Relaxed surfaces of TiS2 (P-3m1)

Miller indices refer to the conventional cell with roughly a = 3.4 Å, c = 6.0 Å. A slab's termination, or an adsorbate's site, needn't be the most stable one. Unless it was free, the lattice is the bulk crystal's, which may come from another functional.

A (0001) slab (6 S and 3 Ti atoms), relaxed in r2SCAN:
9
Lattice="3.4256 0 0 -1.7128 2.9666 0 0 0 29.431" pbc="T T F"
S 1.713 0.989 7.35
Ti 0 0 8.751
S 0 1.978 10.153
S 1.713 0.989 13.314
Ti 0 0 14.716
S 0 1.978 16.117
S 1.713 0.989 19.278
Ti 0 0 20.68
S 0 1.978 22.081

A (30-31) slab (24 S and 12 Ti atoms), relaxed in r2SCAN:
36
Lattice="3.4256 0 0 1.7128 18.1369 0 0 0 27.8407" pbc="T T F"
S 3.426 4.675 7.112
S 3.426 10.472 8.163
Ti 1.713 5.222 8.55
S 3.426 16.321 9.199
Ti 1.713 11.066 9.586
S 3.426 6.61 9.7
S 1.713 3.644 10.222
Ti 1.713 16.923 10.619
S 3.426 12.472 10.711
S 1.713 9.517 11.277
Ti 3.426 4.994 11.421
S 1.713 0.2 11.734
S 1.713 15.389 12.322
Ti 3.426 10.881 12.457
S 1.713 6.133 12.639
S 3.426 3.204 13.131
Ti 3.426 16.762 13.497
S 1.713 12.019 13.677
S 3.426 9.09 14.163
Ti 1.713 4.347 14.344
S 1.713 17.906 14.709
S 3.426 14.977 15.202
Ti 1.713 10.228 15.384
S 3.426 5.72 15.519
S 1.713 2.772 16.107
Ti 1.713 16.115 16.42
S 3.426 11.592 16.563
S 1.713 8.637 17.129
Ti 3.426 4.186 17.222
S 3.426 17.465 17.618
S 1.713 14.5 18.141
Ti 3.426 10.043 18.255
S 1.713 4.788 18.642
Ti 3.426 15.887 19.29
S 1.713 10.637 19.678
S 1.713 16.434 20.728

A (03-31) slab (24 S and 12 Ti atoms), relaxed in r2SCAN:
36
Lattice="3.4256 0 0 -1.7128 18.1369 0 0 0 26.9238" pbc="T T F"
S 0 5.141 7.074
S 1.713 17.376 8.051
Ti 1.713 6.162 8.231
S 0 7.861 8.833
S 1.713 11.453 9.039
Ti 1.713 0.267 9.201
S 0 1.965 9.801
Ti 0 12.502 10.171
S 1.713 5.251 10.335
S 1.713 14.203 10.762
Ti 0 6.931 10.999
S 0 17.497 11.308
S 1.713 8.403 11.779
Ti 0 1.037 11.973
S 0 11.613 12.284
S 1.713 2.515 12.748
Ti 1.713 13.292 12.944
S 0 5.797 13.205
S 0 14.766 13.719
Ti 1.713 7.271 13.98
S 1.713 18.048 14.175
S 0 8.95 14.64
Ti 1.713 1.389 14.951
S 1.713 12.16 15.145
S 0 3.066 15.616
Ti 0 13.632 15.925
S 1.713 6.36 16.162
S 1.713 15.312 16.589
Ti 0 8.061 16.752
S 1.713 0.462 17.123
Ti 0 2.16 17.723
S 1.713 9.11 17.885
S 0 12.702 18.09
Ti 1.713 14.401 18.693
S 1.713 3.187 18.873
S 0 15.422 19.85

A (30-32) slab (26 S and 13 Ti atoms), relaxed in r2SCAN:
39
Lattice="3.4256 0 0 0 18.8507 0 0 0 28.7228" pbc="T T F"
S 0 4.311 7.27
S 1.713 16.491 8.138
Ti 1.713 4.612 8.78
S 0 9.776 9.181
Ti 0 16.801 9.644
S 0 5.781 10.145
S 1.713 2.772 10.164
Ti 1.713 10.146 10.678
S 0 14.98 11.047
S 1.713 17.991 10.997
Ti 0 3.886 11.571
S 0 11.369 12
S 1.713 8.365 12.121
Ti 1.713 16.125 12.445
S 0 1.874 12.962
S 1.713 4.844 12.956
Ti 0 9.536 13.494
S 0 17.064 13.822
S 1.713 14.092 13.852
Ti 1.713 2.86 14.361
S 0 7.506 14.901
S 1.713 10.478 14.871
Ti 0 15.034 15.229
S 1.713 0.876 15.767
S 0 3.846 15.761
Ti 1.713 8.445 16.278
S 1.713 16.205 16.602
S 0 13.202 16.723
Ti 0 1.834 17.152
S 1.713 6.579 17.725
S 0 9.59 17.675
Ti 1.713 14.424 18.045
S 1.713 2.948 18.559
S 0 18.79 18.578
Ti 0 7.77 19.078
S 0 14.795 19.542
Ti 1.713 1.108 19.942
S 1.713 8.079 20.585
S 0 1.409 21.452

A (01-12) slab (16 S and 8 Ti atoms), relaxed in r2SCAN:
24
Lattice="3.4256 0 0 0 8.4128 0 0 0 29.9967" pbc="T T F"
S 1.713 1.596 7.386
S 1.713 6.774 7.597
Ti 0 8.291 7.908
S 0 3.794 9.436
Ti 1.713 2.142 9.696
S 0 0.393 10.14
S 1.713 5.886 11.548
Ti 0 4.19 11.855
S 1.713 2.509 12.118
S 0 7.976 13.666
Ti 1.713 6.29 13.929
S 0 4.593 14.229
S 1.713 1.64 15.768
Ti 0 8.356 16.068
S 1.713 6.67 16.331
S 0 3.724 17.879
Ti 1.713 2.043 18.142
S 0 0.347 18.449
S 1.713 5.84 19.857
Ti 0 4.091 20.301
S 1.713 2.439 20.561
Ti 1.713 6.355 22.089
S 0 7.872 22.4
S 0 4.637 22.611

A (10-11) slab (12 S and 6 Ti atoms), relaxed in r2SCAN:
18
Lattice="3.4256 0 0 1.7128 6.6613 0 0 0 30.9999" pbc="T T F"
S 3.426 3.777 7.342
Ti 1.713 3.863 8.878
S 1.713 1.857 10.001
S 3.426 4.841 10.388
Ti 3.426 2.777 11.55
S 3.426 0.582 12.652
S 1.713 3.525 13.046
Ti 1.713 1.34 14.166
S 3.426 5.9 15.321
S 3.426 2.193 15.679
Ti 3.426 0.091 16.834
S 1.713 4.568 17.954
S 1.713 0.85 18.348
Ti 3.426 5.316 19.45
S 3.426 3.252 20.611
S 1.713 6.236 20.999
Ti 1.713 4.23 22.122
S 3.426 4.316 23.658

A (10-10) slab (12 S and 6 Ti atoms), relaxed in r2SCAN:
18
Lattice="3.4256 0 0 0 5.9642 0 0 0 31.5109" pbc="T T F"
S 0 4.914 7.125
Ti 1.713 5.735 8.431
S 0 1.342 9.308
S 1.713 4.487 10.357
Ti 0 0.056 11.296
S 1.713 1.402 12.296
S 0 4.564 13.276
Ti 1.713 5.928 14.283
S 0 1.4 15.252
S 1.713 4.564 16.259
Ti 0 0.036 17.228
S 1.713 1.401 18.235
S 0 4.562 19.215
Ti 1.713 5.908 20.215
S 0 1.477 21.154
S 1.713 4.623 22.203
Ti 0 0.229 23.08
S 1.713 1.05 24.386

A (02-21) slab (20 S and 10 Ti atoms), relaxed in r2SCAN:
30
Lattice="3.4256 0 0 -1.7128 12.2918 0 0 0 28.8981" pbc="T T F"
S 0 5.204 7.033
Ti 1.713 6.31 8.111
S 1.713 11.629 8.537
S 0 8.042 8.587
Ti 1.713 0.478 9.579
S 0 2.217 10.027
S 1.713 5.553 10.279
Ti 0 7.263 10.823
S 1.713 8.822 11.457
S 0 12.053 11.76
Ti 0 1.479 12.283
S 1.713 3.04 12.906
S 0 6.337 13.092
Ti 1.713 7.927 13.718
S 0 9.517 14.346
S 0 0.567 14.552
Ti 1.713 2.157 15.18
S 0 3.747 15.806
S 1.713 7.044 15.992
Ti 0 8.605 16.615
S 1.713 10.322 17.138
S 1.713 1.262 17.441
Ti 0 2.821 18.075
S 1.713 4.531 18.619
S 0 7.866 18.871
Ti 1.713 9.606 19.319
S 0 2.041 20.311
S 0 10.746 20.362
Ti 1.713 3.774 20.787
S 0 4.88 21.865

A (20-21) slab (20 S and 10 Ti atoms), relaxed in r2SCAN:
30
Lattice="3.4256 0 0 1.7128 12.2918 0 0 0 30.2509" pbc="T T F"
S 3.426 4.505 7.19
Ti 1.713 4.924 8.671
S 3.426 10.147 8.688
S 3.426 6.2 9.938
S 1.713 3.201 10.198
Ti 1.713 10.625 10.155
S 3.426 11.934 11.384
Ti 3.426 4.427 11.511
S 1.713 8.947 11.723
S 1.713 5.492 12.813
Ti 3.426 10.198 13.006
S 3.426 2.531 13.064
S 1.713 11.288 14.292
Ti 1.713 3.625 14.373
S 3.426 8.327 14.572
S 3.426 4.74 15.678
Ti 1.713 9.442 15.878
S 1.713 1.78 15.959
Ti 3.426 2.87 17.245
S 3.426 10.536 17.187
S 1.713 7.576 17.438
S 1.713 4.121 18.527
Ti 3.426 8.64 18.74
S 3.426 1.133 18.867
Ti 1.713 2.443 20.095
S 1.713 9.867 20.053
S 3.426 6.868 20.313
S 3.426 2.921 21.563
Ti 1.713 8.144 21.58
S 3.426 8.563 23.06
